Relaxed crystal structures

LaThIrC2 (I4mm), relaxed in r2SCAN:
{"group": "I4mm", "cell": {"a": 3.876, "c": 12.556}, "sites": [["Ir", "2a", 0, 0, 0], ["La", "2a", 0, 0, 0.3598], ["Th", "2a", 0, 0, 0.6449], ["C", "2a", 0, 0, 0.1566], ["C", "2a", 0, 0, 0.846]]}

LaNiIrH2 (P-6m2), relaxed in r2SCAN:
{"group": "P-6m2", "cell": {"a": 4.417, "c": 3.714}, "sites": [["La", "1a", 0, 0, 0], ["Ni", "1d", "1/3", "2/3", 0.5], ["Ir", "1f", "2/3", "1/3", 0.5], ["H", "1c", "1/3", "2/3", 0], ["H", "1e", "2/3", "1/3", 0]]}

LaCoBeP2 (I-4m2), relaxed in r2SCAN:
{"group": "I-4m2", "cell": {"a": 3.728, "c": 11.321}, "sites": [["La", "2a", 0, 0, 0], ["Co", "2c", 0, 0.5, 0.25], ["Be", "2d", 0, 0.5, 0.75], ["P", "4e", 0, 0, 0.3544]]}

LaCuBeSi2 (I-4m2), relaxed in r2SCAN:
{"group": "I-4m2", "cell": {"a": 4.115, "c": 9.771}, "sites": [["La", "2a", 0, 0, 0], ["Cu", "2c", 0, 0.5, 0.25], ["Be", "2d", 0, 0.5, 0.75], ["Si", "4e", 0, 0, 0.3753]]}

SrLaIrN2 (I4mm), relaxed in r2SCAN:
{"group": "I4mm", "cell": {"a": 3.828, "c": 12.515}, "sites": [["Ir", "2a", 0, 0, 0], ["La", "2a", 0, 0, 0.3519], ["Sr", "2a", 0, 0, 0.6423], ["N", "2a", 0, 0, 0.1519], ["N", "2a", 0, 0, 0.8444]]}

LaWN3 (R3m), relaxed in r2SCAN:
{"group": "R3m", "cell": {"a": 5.669, "c": 7.029}, "sites": [["La", "3a", 0, 0, 0.535], ["W", "3a", 0, 0, 0.0337], ["N", "9b", 0.1644, 0.8356, 0.8234]]}

LaReCN2 (P4/mmm), relaxed in r2SCAN:
{"group": "P4/mmm", "cell": {"a": 3.957, "c": 4.039}, "sites": [["La", "1d", 0.5, 0.5, 0.5], ["Re", "1a", 0, 0, 0], ["C", "1b", 0, 0, 0.5], ["N", "2f", 0, 0.5, 0]]}

LaRuIrBe2 (I-4m2), relaxed in r2SCAN:
{"group": "I-4m2", "cell": {"a": 4.249, "c": 9.237}, "sites": [["La", "2a", 0, 0, 0], ["Ru", "2c", 0, 0.5, 0.25], ["Ir", "2d", 0, 0.5, 0.75], ["Be", "4e", 0, 0, 0.327]]}

LaRuIrBe2 (I4mm), relaxed in r2SCAN:
{"group": "I4mm", "cell": {"a": 4.067, "c": 9.667}, "sites": [["La", "2a", 0, 0, 0], ["Ru", "2a", 0, 0, 0.3796], ["Ir", "2a", 0, 0, 0.6366], ["Be", "4b", 0, 0.5, 0.2545]]}
